Relaxed structures from a DFT study of these cases:
- W on Ga's site with added H near the interface of amorphous HfO2 on amorphous InGa3Zn2O8
- W on Ga's site near the interface of amorphous HfO2 on amorphous InGa3Zn2O8

They can include metastable forms and reference structures, such as a clean host or a free molecule. Learned potentials proposed many of the starting structures, and made any amorphous part.

A periodic cell (Ga29HHf40In10O160WZn20, charge +1, net moment 1 μB), relaxed in r2SCAN:
261
Lattice="11 0 0 0 11 0 0 0 25.96" pbc="T T T"
O 6.361 8.344 0.002
Ga 0.924 4.819 0.204
O 0.66 1.284 0.334
Ga 1.85 9.31 0.537
O 4.553 5.71 0.748
O 4.292 10.956 0.65
O 0.62 7.969 0.8
O 3.491 8.424 0.91
Zn 4.787 1.855 0.98
O 10.306 5.795 0.956
In 9.748 2.424 1.064
O 7.716 9.926 1.345
Zn 7.304 0.825 1.719
O 1.858 5.46 1.715
O 7.202 5.83 1.714
Zn 7.099 7.93 1.791
In 9.8 9.786 1.833
O 1.044 10.314 1.917
Ga 1.406 1.253 2.091
O 6.235 2.586 2.145
Zn 5.721 4.539 2.071
Ga 4.507 9.735 2.084
O 3.163 1.979 2.157
Ga 0.524 6.735 2.283
O 9.06 7.739 2.337
O 9.367 0.84 2.445
O 0.597 2.994 2.353
Ga 8.91 5.574 2.532
In 3.484 6.719 2.464
O 8.916 3.688 2.56
Zn 2.644 3.781 2.708
O 5.767 0.017 2.946
O 5.235 8.034 2.867
O 1.716 7.831 3.167
O 4.25 4.832 3.387
O 3.356 10.132 3.48
Zn 7.558 2.833 3.63
O 10.593 5.763 3.573
Zn 4.066 0.978 3.687
Ga 1.518 9.646 3.716
Ga 0.147 4.02 3.854
O 1.162 0.722 4.031
O 10.273 9.614 4.002
O 8.16 6.005 4.3
Ga 6.72 10.603 4.439
In 10.057 0.769 4.472
In 9.031 7.912 4.484
O 1.873 4.189 4.578
Ga 5.438 7.842 4.717
O 7.079 8.847 4.706
O 7.967 0.959 4.871
O 3.436 6.814 4.856
O 10.221 2.917 5.003
O 3.668 2.009 5.202
O 6.638 3.489 5.152
Ga 3.449 4.971 5.16
Ga 7.184 5.157 5.558
O 1.581 9.289 5.576
O 5.84 6.38 5.717
O 5.783 0.213 5.909
In 1.873 1.324 5.946
Ga 2.696 7.964 6.051
Zn 5.042 2.865 6.168
O 4.507 8.64 6.32
O 10.779 0.341 6.51
O 9.628 7.898 6.476
Zn 10.935 9.315 6.586
Ga 7.358 1.127 6.683
Ga 10.368 3.359 6.772
O 4.035 4.47 6.871
Ga 4.656 10.347 7.056
O 10.395 5.119 7.229
O 2.966 0.056 7.338
O 1.022 2.692 7.284
O 7.816 5.191 7.324
Zn 5.509 7.136 7.422
O 8.992 2.304 7.521
O 6.211 2.251 7.601
Ga 9.012 6.601 7.626
O 1.955 7.331 7.615
O 8.226 10.725 7.616
Ga 9.816 0.593 8.11
Zn 0.897 5.756 8.06
O 7.217 7.632 8.258
O 0.287 9.78 8.573
O 5.703 10.381 8.567
In 7.593 3.555 8.665
Ga 7.321 9.436 8.703
Ga 4.148 4.557 8.795
Ga 2.09 10.293 8.785
O 4.435 6.566 8.939
Zn 1.725 2.484 8.992
Zn 5.4 1.327 9.24
O 3.724 2.745 9.217
O 10.096 6.903 9.192
O 3.389 9.104 9.339
Ga 2.717 7.326 9.355
O 2.244 5.369 9.456
O 5.933 4.56 9.633
O 9.808 0.944 9.93
Ga 10.514 8.674 9.89
O 1.946 0.67 9.975
O 8.685 9.337 9.993
O 7.062 1.984 10.071
In 6.194 6.607 10.224
O 8.774 4.156 10.462
O 0.864 3.044 10.627
O 1.31 7.914 10.575
Ga 9.494 5.861 10.684
O 6.097 8.751 10.727
Ga 4.481 9.678 10.795
O 4.766 0.49 10.948
Ga 8.245 0.91 10.948
Zn 0.397 0.461 11.035
Ga 1.653 4.642 11.144
O 8.064 6.862 11.136
In 3.305 1.934 11.255
Zn 7.105 3.497 11.497
O 3.339 4.033 11.633
O 0.047 5.488 11.582
Ga 7.799 8.769 11.62
O 10.778 9.521 11.603
In 10.134 3.153 12.089
O 5.213 6.461 12.076
O 3.335 9.137 12.179
O 7.83 10.624 12.216
O 8.237 2.084 12.455
W 1.331 8.416 12.508
O 10.825 1.18 12.705
Ga 4.545 4.884 12.66
O 5.965 3.737 12.947
O 2.203 6.539 12.932
O 2.688 1.179 13.041
H 1.237 10.031 13.064
Zn 9.77 10.54 13.081
O 1.053 3.713 13.229
O 10.757 7.567 13.345
O 7.788 8.213 13.39
Zn 6.108 7.381 13.48
O 9.521 4.57 13.568
Zn 3.204 10.392 13.616
Hf 0.362 5.603 13.77
Hf 7.144 1.003 14.073
Hf 1.251 1.953 14.211
O 2.01 8.531 14.419
O 4.378 5.158 14.504
Zn 9.103 7.421 14.574
O 8.765 10.971 14.725
O 5.315 1.838 14.821
Hf 3.251 6.9 14.809
O 5.048 7.913 14.954
Hf 5.89 3.84 15.11
O 10.414 2.477 15.168
O 7.731 2.581 15.154
O 0.601 0.155 15.341
O 1.723 5.63 15.323
O 6.184 10.547 15.281
O 7.293 5.217 15.547
O 10.206 5.929 15.548
O 3.236 10.555 15.507
Hf 9.161 4.112 15.604
O 2.419 2.582 15.656
Hf 9.86 0.828 16.13
O 8.112 7.936 16.151
Hf 4.708 0.627 16.344
Hf 1.501 9.53 16.254
Hf 6.294 8.813 16.425
O 2.722 7.62 16.698
O 0.034 8.071 16.737
Hf 0.806 6.185 17.049
O 5.493 3.932 17.069
O 0.175 4.001 17.064
Hf 2.008 3.095 17.466
O 10.278 10.348 17.522
O 8.567 4.319 17.563
O 5.572 7.235 17.59
O 6.162 1.199 17.682
O 4.953 9.824 17.692
Hf 6.917 5.62 17.751
Hf 9.219 8.477 17.813
O 3.642 1.813 17.926
O 9.5 1.804 17.882
O 2.365 5.006 18.037
O 7.563 9.68 17.962
O 2.313 10.022 17.958
Hf 3.735 8.134 18.447
O 1.086 1.636 18.54
O 8.299 6.833 18.681
Hf 5.432 2.828 18.828
Hf 10.089 3.642 18.813
O 10.829 5.775 18.858
O 1.737 7.59 19.094
Hf 6.624 0.004 19.316
Hf 10.255 0.437 19.254
Hf 2.819 0.433 19.388
O 6.169 4.771 19.402
O 10.19 8.417 19.612
O 3.928 6.512 19.713
O 7.076 2.103 19.855
Hf 1.862 5.689 19.946
O 4.787 0.93 20.029
O 3.486 9.461 20.109
O 0.894 3.862 20.153
O 8.906 4.51 20.177
O 0.909 10.748 20.225
O 8.541 10.816 20.169
O 4.285 3.431 20.418
Hf 9.524 6.461 20.428
O 9.98 2.111 20.451
Hf 0.987 8.759 20.614
O 6.291 9.755 20.979
O 2.468 1.611 21.117
Hf 4.824 5.316 21.155
Hf 7.751 3.27 21.34
O 0.456 6.738 21.308
O 8.166 7.663 21.349
Hf 0.672 2.351 21.509
O 2.738 5.565 21.757
Hf 4.499 9.027 21.883
Hf 8.236 9.609 21.851
Hf 4.315 2.001 22.008
O 6.703 4.878 21.981
O 5.404 7.159 22.036
O 10.383 9.461 21.99
O 2.386 8.397 22.145
O 9.182 5.607 22.415
O 6.321 2.126 22.514
O 4.307 10.947 22.526
O 4.317 3.949 22.897
Hf 7.314 6.643 22.942
O 8.782 2.787 22.999
O 0.546 3.51 23.103
Hf 1.708 6.73 23.097
O 0.51 0.941 23.198
O 7.319 8.671 23.522
O 8.769 10.743 23.534
Hf 10.775 10.159 23.801
Hf 9.697 4.391 23.921
O 3.228 1.697 24.022
O 0.394 8.178 23.977
O 4.351 8.897 24.029
Hf 7.16 2.162 24.424
O 3.178 6.329 24.412
O 0.382 5.768 24.529
O 5.864 5.923 24.481
Hf 1.323 2.176 24.647
Hf 3.968 10.836 24.552
O 6.116 0.275 24.693
O 8.583 6.44 24.696
Hf 4.204 4.447 24.783
O 1.945 10.248 24.929
O 8.102 3.857 25.142
Hf 7.559 9.942 25.17
O 5.475 2.967 25.409
Hf 10.252 7.331 25.4
Hf 4.7 7.422 25.367
O 10.742 3.467 25.522
O 2.389 3.805 25.48
O 9.67 9.378 25.55
Zn 7.256 5.436 25.82
O 8.248 1.208 25.894

A periodic cell (Ga29HHf40In10O160WZn20, charge +2), relaxed in r2SCAN:
261
Lattice="11 0 0 0 11 0 0 0 25.96" pbc="T T T"
O 6.311 8.381 0.007
Ga 0.855 4.919 0.19
O 0.585 1.414 0.461
Ga 1.809 9.363 0.544
O 4.366 10.951 0.641
O 4.522 5.741 0.755
O 0.575 8.023 0.796
Zn 4.818 1.858 0.931
O 3.444 8.46 0.909
In 9.659 2.436 1.027
O 10.253 5.848 0.972
O 7.678 9.952 1.362
O 1.826 5.585 1.668
O 7.204 5.846 1.723
Zn 7.271 0.839 1.769
Zn 7.103 7.941 1.778
In 9.764 9.828 1.871
O 0.986 10.354 1.921
Zn 5.716 4.563 2.048
O 3.181 1.964 2.074
O 6.199 2.609 2.149
Ga 4.542 9.76 2.084
Ga 1.393 1.319 2.167
Zn 2.683 3.841 2.308
Ga 0.463 6.809 2.293
O 9.08 7.793 2.334
In 3.456 6.797 2.436
O 9.333 0.875 2.465
O 8.877 3.66 2.519
Ga 8.923 5.525 2.536
O 0.812 3.145 2.569
O 5.272 8.074 2.819
O 5.777 0.05 3.009
O 1.668 7.867 3.207
O 4.138 4.757 3.296
O 3.348 10.183 3.43
Zn 4.084 1.042 3.638
Zn 7.525 2.876 3.63
O 10.598 5.777 3.584
Ga 1.524 9.696 3.68
O 1.136 0.726 4.026
Ga 0.346 4.151 4.063
O 10.226 9.645 4.088
O 8.157 5.984 4.278
In 10.029 0.834 4.483
In 9.005 7.894 4.48
Ga 6.705 10.604 4.509
O 3.604 6.888 4.692
Ga 5.464 7.811 4.683
O 7.077 8.841 4.726
O 7.963 0.938 4.966
O 10.269 2.965 5.013
O 6.62 3.522 5.143
Ga 3.636 5.008 5.088
O 3.634 2.025 5.173
O 1.803 4.654 5.151
O 1.646 9.371 5.544
Ga 7.257 5.15 5.611
O 5.872 6.34 5.707
In 1.908 1.171 5.946
Ga 2.734 7.978 5.904
O 5.783 0.192 6.001
Zn 5.071 2.777 6.163
O 4.524 8.632 6.292
O 9.729 7.78 6.431
Zn 10.899 9.327 6.379
O 10.737 0.359 6.497
Ga 7.386 1.05 6.785
Ga 10.403 3.201 6.82
O 4.112 4.435 6.811
Zn 1.616 5.103 7.108
Ga 4.63 10.3 7.099
O 1.131 2.631 7.231
O 10.696 4.932 7.296
O 8.045 5.152 7.309
O 2.036 7.108 7.347
Zn 5.54 7.159 7.39
O 2.942 10.991 7.369
Ga 9.507 6.32 7.503
O 6.27 2.248 7.624
O 9.045 2.209 7.615
O 8.179 10.657 7.788
Ga 9.838 0.462 8.181
O 7.086 7.659 8.398
O 0.167 9.727 8.407
In 7.658 3.519 8.7
O 5.57 10.337 8.679
Ga 4.252 4.458 8.757
Ga 1.989 10.199 8.766
Zn 1.808 2.403 8.943
O 4.502 6.478 8.881
Ga 7.207 9.405 8.909
O 2.357 5.047 9.022
Ga 2.756 7.09 9.078
O 3.822 2.64 9.179
O 10.086 6.857 9.231
Zn 5.414 1.347 9.299
O 3.237 8.956 9.287
O 6.014 4.528 9.602
Ga 10.325 8.633 9.676
O 1.887 0.6 9.918
O 9.861 0.833 10.032
O 7.128 1.894 10.126
In 6.265 6.599 10.174
O 8.684 9.359 10.175
O 8.826 4.099 10.478
Ga 4.471 9.685 10.587
O 1.088 3 10.655
Ga 9.505 5.817 10.714
Ga 1.72 4.803 10.793
O 1.895 6.984 10.758
O 6.129 8.801 10.754
O 4.659 0.469 10.925
O 0.541 9.139 10.961
Zn 0.424 0.2 11.075
Ga 8.281 0.801 11.056
In 3.215 1.957 11.229
O 8.102 6.842 11.231
Zn 7.176 3.378 11.542
O 3.348 4.126 11.481
O 0.043 5.225 11.589
Ga 7.787 8.743 11.792
In 10.307 3.047 11.984
O 5.136 6.588 11.963
O 3.25 9.115 12.073
W 1.574 8.091 12.337
O 7.684 10.594 12.339
O 8.378 2.035 12.507
Ga 4.498 4.998 12.538
O 0.035 1.104 12.735
O 5.992 3.942 12.845
O 2.887 0.988 13.034
O 0.01 7.413 13
H 0.848 9.662 13.01
O 2.377 6.423 13.079
O 1.309 3.623 13.359
Zn 5.924 7.499 13.401
O 7.713 8.1 13.532
O 9.797 4.238 13.7
Zn 3.418 10.213 13.667
Zn 10.533 10.417 13.687
Hf 0.459 5.449 13.782
Hf 7.428 0.771 14.14
Hf 1.511 1.868 14.17
O 2.122 8.505 14.327
O 4.42 5.222 14.445
O 5.718 1.996 14.737
Zn 8.557 6.877 14.754
O 9.002 10.693 14.806
Hf 3.277 6.87 14.944
Hf 5.94 4.002 14.962
O 4.984 7.999 14.955
O 7.563 5.096 15.195
O 0.664 0.005 15.259
O 6.162 10.607 15.301
O 8.401 2.159 15.365
O 1.738 5.542 15.44
O 10.221 5.982 15.443
O 2.912 2.341 15.573
O 0.103 2.441 15.625
O 3.401 10.496 15.556
Hf 9.355 4.004 15.733
Hf 4.606 1.008 16.144
Hf 9.913 0.915 16.2
Hf 1.585 9.489 16.256
O 7.849 7.702 16.38
Hf 6.177 8.911 16.528
O 10.983 8.151 16.734
O 2.662 7.649 16.751
O 5.617 4.05 16.964
O 0.015 4.217 17.119
Hf 0.732 6.264 17.096
Hf 1.841 3.101 17.182
O 8.501 4.456 17.546
O 5.952 1.26 17.622
O 5.403 7.237 17.566
O 10.183 10.443 17.576
Hf 6.896 5.77 17.83
Hf 9.164 8.544 17.813
O 9.472 1.919 17.936
O 3.54 2.027 17.943
O 7.55 9.797 17.877
O 2.262 10.146 17.94
O 4.998 9.766 18.015
O 2.234 4.907 18.08
O 1.046 1.815 18.473
Hf 3.678 8.163 18.538
Hf 5.334 2.958 18.769
O 8.224 6.953 18.816
Hf 10.027 3.746 18.908
O 10.753 5.875 18.907
O 1.654 7.618 19.077
Hf 6.414 0.016 19.257
Hf 10.068 0.489 19.318
Hf 2.698 0.599 19.352
O 6.062 4.912 19.394
O 10.136 8.527 19.598
O 6.94 2.188 19.786
O 3.833 6.557 19.757
O 4.651 0.987 20.02
Hf 1.774 5.712 19.969
O 8.787 4.606 20.194
O 3.26 9.516 20.165
O 0.797 10.881 20.197
O 8.357 10.875 20.162
O 0.693 3.977 20.312
O 4.263 3.5 20.433
O 9.856 2.175 20.5
Hf 9.473 6.558 20.488
Hf 0.969 8.863 20.596
O 6.154 9.8 20.973
O 2.364 1.729 21.131
Hf 4.753 5.373 21.205
Hf 7.654 3.297 21.314
O 0.411 6.856 21.318
O 8.096 7.746 21.386
Hf 0.557 2.393 21.582
O 2.651 5.615 21.781
Hf 4.381 9.094 21.904
Hf 8.104 9.688 21.858
Hf 4.236 2.064 21.996
O 6.651 4.934 21.985
O 10.29 9.568 21.962
O 5.319 7.223 22.066
O 2.295 8.483 22.203
O 9.143 5.694 22.441
O 4.207 0.017 22.534
O 6.254 2.173 22.492
O 4.252 4.007 22.905
O 8.72 2.856 22.979
Hf 7.249 6.703 22.961
Hf 1.635 6.802 23.11
O 0.507 3.55 23.183
O 0.427 1.003 23.268
O 7.237 8.732 23.541
O 8.67 10.819 23.533
Hf 10.663 10.213 23.785
Hf 9.64 4.444 23.93
O 0.303 8.25 23.984
O 4.276 8.963 24.044
O 3.173 1.78 24.061
Hf 7.121 2.194 24.398
O 3.115 6.37 24.425
O 0.312 5.841 24.535
O 5.807 5.959 24.489
Hf 3.921 10.908 24.564
O 6.066 0.338 24.653
Hf 1.275 2.219 24.715
O 8.516 6.487 24.715
Hf 4.15 4.492 24.794
O 1.899 10.371 24.984
O 8.07 3.879 25.157
Hf 7.487 9.996 25.192
O 5.45 3.022 25.392
Hf 10.173 7.405 25.418
Hf 4.648 7.475 25.358
O 9.592 9.439 25.546
O 10.691 3.538 25.557
O 2.348 3.852 25.575
Zn 7.205 5.459 25.823
O 8.175 1.228 25.901

A periodic cell (Ga29HHf40In10O160WZn20, charge +2), relaxed in r2SCAN:
261
Lattice="11 0 0 0 11 0 0 0 25.96" pbc="T T T"
O 6.359 8.354 0.003
Ga 0.921 4.893 0.162
O 0.667 1.404 0.453
Ga 1.865 9.348 0.524
O 4.395 10.917 0.633
O 4.58 5.717 0.749
O 0.606 8.026 0.806
Zn 4.875 1.819 0.927
O 10.323 5.821 0.948
O 3.487 8.428 0.896
In 9.741 2.398 1.022
O 7.743 9.914 1.351
O 1.891 5.553 1.641
O 7.256 5.807 1.731
Zn 7.335 0.798 1.757
Zn 7.153 7.905 1.773
In 9.836 9.782 1.841
O 1.067 10.339 1.904
Zn 5.767 4.523 2.05
O 3.252 1.933 2.088
O 6.268 2.57 2.122
Ga 4.582 9.726 2.076
Ga 1.464 1.282 2.173
Zn 2.745 3.813 2.304
Ga 0.526 6.764 2.276
O 9.123 7.736 2.314
In 3.509 6.766 2.44
O 9.4 0.834 2.453
O 8.955 3.629 2.498
Ga 8.991 5.495 2.526
O 0.895 3.105 2.588
O 5.313 8.037 2.816
O 5.824 0.009 2.997
O 1.726 7.82 3.193
O 4.182 4.747 3.308
O 3.396 10.117 3.437
Zn 4.115 0.979 3.648
Zn 7.616 2.81 3.591
O 10.68 5.721 3.569
Ga 1.557 9.636 3.677
O 1.199 0.658 4.038
O 10.331 9.579 4.011
Ga 0.428 4.105 4.09
O 8.256 5.945 4.282
In 10.095 0.754 4.475
In 9.08 7.87 4.454
Ga 6.763 10.564 4.492
O 3.63 6.877 4.74
Ga 5.51 7.792 4.679
O 7.141 8.798 4.704
O 8.028 0.885 4.947
O 10.359 2.882 4.999
O 6.648 3.475 5.053
Ga 3.704 4.997 5.116
O 3.665 1.882 5.225
O 1.871 4.621 5.216
Ga 7.288 5.086 5.543
O 5.913 6.287 5.647
O 1.717 9.333 5.567
O 5.862 0.13 6.004
In 1.961 0.969 5.991
Ga 2.822 7.966 5.993
Zn 5.136 2.693 6.099
O 4.616 8.589 6.337
O 9.825 7.718 6.396
O 10.725 0.192 6.493
Zn 0.004 9.233 6.477
Ga 7.467 0.992 6.781
Ga 10.512 3.087 6.807
O 4.263 4.367 6.792
Zn 1.65 5.157 7.142
Ga 4.737 10.261 7.139
O 10.746 4.843 7.215
O 1.118 2.338 7.307
O 8.055 5.106 7.255
Ga 9.546 6.221 7.405
Zn 5.615 7.045 7.361
O 2.158 7.122 7.492
O 3.032 10.876 7.461
O 9.1 2.145 7.573
O 6.341 2.225 7.563
O 8.233 10.599 7.807
Ga 9.894 0.421 8.194
O 7.094 7.605 8.405
O 0.363 9.69 8.517
In 7.728 3.481 8.633
Ga 4.307 4.366 8.725
O 5.645 10.353 8.723
O 4.552 6.346 8.841
O 2.355 4.616 8.914
Ga 7.28 9.349 8.943
Ga 2.142 10.201 8.946
Zn 1.943 2.474 8.98
O 10.102 6.756 9.104
Ga 2.926 7.15 9.22
Zn 5.503 1.295 9.284
O 3.972 2.561 9.279
Ga 10.436 8.512 9.597
O 3.355 8.965 9.587
O 6.087 4.45 9.676
O 9.92 0.782 10.018
O 7.228 1.863 10.008
O 2.071 0.61 10.082
O 8.836 9.203 10.11
In 6.3 6.571 10.186
O 8.825 4.113 10.436
H 2.298 6.503 10.501
O 0.877 2.959 10.628
Ga 9.522 5.826 10.621
Ga 1.66 4.661 10.706
O 6.301 8.835 10.711
Ga 4.659 9.758 10.831
O 0.772 8.197 10.856
Ga 8.336 0.833 11.027
O 4.927 0.568 11.134
Zn 0.538 0.787 11.169
O 8.14 6.792 11.25
In 3.405 1.968 11.355
Zn 6.928 3.394 11.391
O 0.099 5.407 11.526
O 3.227 4.105 11.588
Ga 7.906 8.659 11.777
O 5.064 6.579 11.864
In 10.067 3.268 12.024
O 8.107 10.495 12.281
O 8.009 2.042 12.488
Ga 4.468 5.028 12.549
O 4.005 9.206 12.479
O 0.349 10.04 12.611
O 10.665 1.44 12.749
W 0.863 8.306 12.685
O 5.833 3.818 12.884
O 2.535 1.123 13.028
O 1.997 6.757 12.957
O 10.387 7.52 13.246
Zn 5.476 8.008 13.164
O 0.991 3.703 13.422
Zn 9.729 10.847 13.39
O 7.389 8.137 13.469
O 9.427 4.583 13.559
Zn 3.297 10.433 13.701
Hf 0.289 5.493 13.774
Hf 6.96 1.173 14.115
Hf 1.161 1.915 14.282
O 4.26 5.353 14.399
O 1.796 8.747 14.361
Zn 8.26 6.898 14.629
Hf 3.116 7.064 14.821
O 8.491 0.106 14.896
O 5.147 2.023 14.853
Hf 5.757 4.02 15.049
O 4.856 8.05 15.024
O 7.56 2.748 15.155
O 5.922 10.668 15.239
O 0.36 0.142 15.289
O 10.289 2.467 15.269
O 1.636 5.729 15.313
O 7.25 5.358 15.458
O 10.108 5.926 15.515
Hf 9.101 4.109 15.65
O 3.029 10.694 15.578
O 2.329 2.562 15.734
Hf 9.692 0.86 16.249
O 7.885 7.863 16.3
Hf 1.322 9.637 16.349
Hf 4.534 0.779 16.361
Hf 6.158 8.953 16.412
O 2.56 7.767 16.682
O 10.883 8.113 16.748
O 5.438 4.102 17.02
Hf 0.663 6.237 17.03
O 0.067 4.057 17.076
Hf 1.907 3.166 17.518
O 8.462 4.416 17.557
O 5.438 7.38 17.61
O 10.311 10.409 17.579
O 6.056 1.324 17.657
Hf 6.848 5.808 17.731
O 4.861 9.958 17.715
Hf 9.116 8.549 17.824
O 7.532 9.87 17.875
O 3.562 1.948 18
O 9.374 1.858 17.97
O 2.261 5.101 18.019
O 2.204 10.127 18.016
Hf 3.633 8.244 18.45
O 0.988 1.71 18.585
O 8.22 6.935 18.749
Hf 5.392 2.976 18.789
Hf 9.999 3.713 18.843
O 10.743 5.849 18.865
O 1.651 7.684 19.103
Hf 6.552 0.123 19.296
Hf 10.2 0.5 19.332
Hf 2.771 0.518 19.44
O 6.072 4.944 19.354
O 10.112 8.512 19.62
O 3.838 6.619 19.721
O 7.016 2.223 19.828
Hf 1.797 5.78 19.938
O 4.747 1.004 20.048
O 3.43 9.55 20.118
O 0.825 3.937 20.151
O 8.82 4.593 20.172
O 8.459 10.905 20.189
O 0.86 10.847 20.31
O 4.276 3.507 20.413
O 9.914 2.195 20.502
Hf 9.472 6.53 20.45
Hf 0.92 8.835 20.631
O 6.236 9.808 20.944
O 2.438 1.71 21.147
Hf 4.783 5.401 21.13
O 0.408 6.815 21.318
Hf 7.732 3.314 21.359
O 8.117 7.715 21.372
Hf 0.637 2.433 21.535
O 2.688 5.611 21.742
Hf 4.462 9.082 21.874
Hf 8.157 9.664 21.852
Hf 4.309 2.07 22.002
O 6.669 4.931 21.952
O 5.366 7.213 22.049
O 10.314 9.509 21.992
O 2.354 8.456 22.137
O 9.148 5.635 22.421
O 4.281 0.003 22.524
O 6.317 2.174 22.511
O 4.296 4.007 22.885
O 8.782 2.829 23.013
Hf 7.282 6.676 22.952
O 0.564 3.56 23.141
Hf 1.702 6.787 23.093
O 0.466 1.001 23.24
O 7.278 8.713 23.528
O 8.716 10.801 23.529
Hf 10.718 10.21 23.79
Hf 9.685 4.436 23.937
O 3.232 1.76 24.046
O 0.392 8.245 23.986
O 4.319 8.939 24.029
Hf 7.182 2.175 24.415
O 3.166 6.35 24.412
O 0.367 5.826 24.512
O 5.859 5.942 24.48
Hf 3.975 10.885 24.548
O 6.118 0.316 24.667
Hf 1.33 2.195 24.688
O 8.576 6.474 24.703
Hf 4.211 4.468 24.776
O 1.942 10.361 24.962
O 8.114 3.874 25.162
Hf 7.539 9.968 25.182
O 5.497 2.997 25.387
Hf 10.242 7.385 25.401
Hf 4.693 7.455 25.352
O 10.751 3.51 25.534
O 2.403 3.83 25.542
O 9.65 9.421 25.527
Zn 7.254 5.457 25.825
O 8.247 1.202 25.898
